Relaxed structures from a DFT study of Se on Si's site in SiGe (F-43m); an ordered alloy

They can include metastable forms, forms that only their symmetry keeps from distorting, and reference structures, such as a clean host or a free molecule. Many lattices were held, and may come from another functional. Learned potentials proposed many of the starting structures, and made any amorphous part.

A supercell with the defect (108 Ge, 1 Se and 107 Si atoms, charge +2), relaxed in r2SCAN:
216
Lattice="-0.0001 0 -16.6403 16.6402 0 0.0001 0 -16.6402 0" pbc="T T T"
Ge 13.86 -13.86 -16.63
Ge -0.001 -11.089 -16.639
Ge 11.094 -11.094 -16.636
Ge 2.776 -8.326 -16.638
Ge 8.322 -8.322 -16.637
Ge 5.556 -5.556 -16.628
Ge 8.326 -2.775 -16.638
Ge 11.089 0.001 -16.639
Ge 16.531 -16.531 -16.537
Ge 2.885 -2.885 -16.529
Si 12.473 -15.253 -15.254
Si 9.706 -12.478 -15.252
Si 15.253 -12.473 -15.254
Si 1.386 -9.707 -15.251
Si 6.935 -9.707 -15.252
Si 12.478 -9.707 -15.252
Si 4.16 -6.941 -15.253
Si 9.707 -6.936 -15.252
Si 6.941 -4.161 -15.253
Si 9.707 -1.386 -15.251
Si 1.423 -15.229 -15.229
Si 6.942 -15.245 -15.246
Si 4.168 -12.471 -15.246
Si 15.245 -6.942 -15.246
Si 1.351 -4.187 -15.227
Si 12.471 -4.168 -15.246
Si 4.187 -1.352 -15.227
Si 15.229 -1.423 -15.229
Ge 13.86 -16.63 -13.86
Ge 5.55 -13.864 -13.864
Ge 11.092 -13.864 -13.864
Ge 16.63 -13.86 -13.86
Ge 2.774 -11.091 -13.863
Ge 8.322 -11.093 -13.864
Ge 13.864 -11.092 -13.864
Ge 0 -8.324 -13.864
Ge 5.55 -8.323 -13.864
Ge 11.093 -8.322 -13.863
Ge 2.786 -5.556 -13.857
Ge 8.322 -5.55 -13.864
Ge 13.864 -5.55 -13.864
Ge 5.556 -2.786 -13.857
Ge 11.091 -2.774 -13.863
Ge 8.324 0 -13.864
Ge 0 -2.774 -13.844
Ge 2.774 0 -13.844
Si 9.707 -15.252 -12.479
Si 15.253 -15.253 -12.475
Si 4.168 -15.245 -12.472
Si 1.39 -12.477 -12.478
Si 6.936 -12.478 -12.478
Si 12.478 -12.479 -12.48
Si 4.162 -9.707 -12.478
Si 9.707 -9.707 -12.479
Si 15.252 -9.707 -12.479
Si 1.382 -6.937 -12.477
Si 6.935 -6.935 -12.479
Si 12.478 -6.936 -12.478
Si 4.16 -4.161 -12.473
Si 9.707 -4.162 -12.478
Si 15.245 -4.168 -12.472
Si 1.387 -1.387 -12.466
Si 6.937 -1.383 -12.477
Si 12.477 -1.39 -12.478
Ge 11.093 -16.638 -11.093
Ge 2.774 -13.865 -11.09
Ge 8.322 -13.866 -11.092
Ge 13.864 -13.864 -11.092
Ge 5.55 -11.093 -11.091
Ge 11.093 -11.093 -11.092
Ge 16.638 -11.093 -11.093
Ge 2.777 -8.322 -11.092
Ge 8.322 -8.322 -11.091
Ge 13.866 -8.322 -11.092
Ge 11.093 -5.55 -11.091
Ge 0 -5.55 -11.09
Ge 5.55 -5.55 -11.091
Ge 2.776 -2.776 -11.088
Ge 8.322 -2.777 -11.092
Ge 13.864 -2.774 -11.09
Ge -0.002 0.001 -11.089
Ge 5.55 0 -11.09
Si 1.386 -15.251 -9.707
Si 6.935 -15.252 -9.707
Si 12.477 -15.251 -9.708
Si 4.161 -12.478 -9.707
Si 9.706 -12.478 -9.708
Si 15.251 -12.477 -9.708
Si 1.386 -9.707 -9.707
Si 6.935 -9.707 -9.707
Si 12.478 -9.706 -9.708
Si 4.162 -6.936 -9.707
Si 9.707 -6.935 -9.707
Si 15.252 -6.935 -9.707
Si 1.386 -4.163 -9.707
Si 6.935 -4.162 -9.707
Si 12.478 -4.161 -9.707
Si 4.162 -1.386 -9.707
Si 9.707 -1.386 -9.707
Si 15.251 -1.386 -9.707
Ge 8.32 -16.638 -8.321
Ge -0.001 -13.864 -8.324
Ge 5.55 -13.864 -8.322
Ge 11.091 -13.865 -8.322
Ge 2.777 -11.094 -8.32
Ge 8.322 -11.093 -8.321
Ge 13.865 -11.091 -8.322
Ge 5.55 -8.322 -8.321
Ge 11.093 -8.322 -8.321
Ge 16.638 -8.32 -8.32
Ge 2.774 -5.55 -8.323
Ge 8.323 -5.55 -8.32
Ge 13.865 -5.55 -8.322
Ge -0.001 -2.775 -8.325
Ge 5.55 -2.774 -8.323
Ge 11.094 -2.778 -8.32
Ge 2.775 0.002 -8.325
Ge 13.864 0.001 -8.324
Si 4.16 -15.253 -6.94
Si 9.705 -15.251 -6.937
Si 15.243 -15.243 -6.945
Si 1.381 -12.477 -6.937
Si 6.934 -12.479 -6.935
Si 12.476 -12.476 -6.938
Si 4.161 -9.707 -6.936
Si 9.706 -9.706 -6.936
Si 15.251 -9.705 -6.937
Si 1.39 -6.936 -6.936
Si 6.936 -6.936 -6.936
Si 12.478 -6.934 -6.935
Si 4.168 -4.168 -6.943
Si 9.707 -4.161 -6.935
Si 15.253 -4.16 -6.94
Si 1.386 -1.386 -6.948
Si 6.936 -1.39 -6.936
Si 12.477 -1.381 -6.937
Ge 5.553 -16.63 -5.554
Ge 16.637 -16.637 -5.573
Ge 2.784 -13.86 -5.554
Ge 13.863 -13.863 -5.551
Ge 16.63 -5.553 -5.553
Ge 2.774 -2.774 -5.569
Ge 13.86 -2.784 -5.553
Ge 8.322 -13.864 -5.55
Ge -0.001 -11.089 -5.55
Ge 5.55 -11.092 -5.549
Ge 11.091 -11.091 -5.549
Ge 2.774 -8.324 -5.549
Ge 8.322 -8.322 -5.548
Ge 13.864 -8.322 -5.55
Ge 5.55 -5.55 -5.549
Ge 11.092 -5.55 -5.549
Ge 8.324 -2.774 -5.549
Ge 11.089 0.001 -5.55
Si 6.938 -15.253 -4.161
Si 1.345 -15.226 -4.187
Si 12.469 -15.243 -4.171
Si 4.16 -12.473 -4.161
Si 9.705 -12.477 -4.163
Si 15.243 -12.469 -4.171
Si 1.386 -9.706 -4.163
Si 6.935 -9.707 -4.162
Si 12.477 -9.705 -4.162
Si 4.168 -6.942 -4.168
Si 9.707 -6.935 -4.162
Si 15.253 -6.938 -4.16
Si 1.423 -4.184 -4.185
Si 6.942 -4.168 -4.168
Si 12.473 -4.16 -4.16
Si 4.185 -1.423 -4.185
Si 9.706 -1.386 -4.163
Si 15.226 -1.345 -4.187
Ge 2.876 -16.531 -2.883
Ge 16.531 -2.876 -2.882
Ge 13.84 -16.637 -2.776
Ge 5.553 -13.86 -2.783
Ge 11.089 -13.864 -2.774
Ge 16.637 -13.84 -2.776
Ge 2.775 -11.089 -2.775
Ge 8.32 -11.093 -2.776
Ge 13.864 -11.089 -2.774
Ge -0.001 -8.325 -2.775
Ge 5.55 -8.324 -2.773
Ge 11.093 -8.321 -2.775
Ge 2.774 -5.57 -2.773
Ge 13.86 -5.553 -2.783
Ge 8.324 -5.55 -2.773
Ge 5.57 -2.774 -2.773
Ge 11.089 -2.775 -2.775
Ge 8.325 0.001 -2.775
Si 9.706 -15.251 -1.387
Si 4.185 -15.229 -1.351
Si 15.226 -15.226 -1.428
Si 1.386 -12.466 -1.387
Si 6.936 -12.477 -1.383
Si 12.477 -12.477 -1.393
Si 4.163 -9.707 -1.387
Si 9.707 -9.707 -1.388
Si 15.251 -9.706 -1.387
Si 1.387 -6.948 -1.387
Si 6.937 -6.937 -1.391
Si 12.477 -6.936 -1.383
Si 4.187 -4.187 -1.422
Si 9.707 -4.162 -1.387
Si 15.229 -4.185 -1.35
Se 1.394 -1.394 -1.379
Si 6.948 -1.387 -1.386
Si 12.466 -1.386 -1.387
Ge 8.324 -13.865 0.001
Ge 2.774 -13.845 0.001
Ge 5.55 -11.091 0.001
Ge 13.865 -8.324 0.001
Ge 0 -5.57 0.001
Ge 11.091 -5.55 0.001
Ge 13.845 -2.774 0.001
Ge 5.57 0 0.001
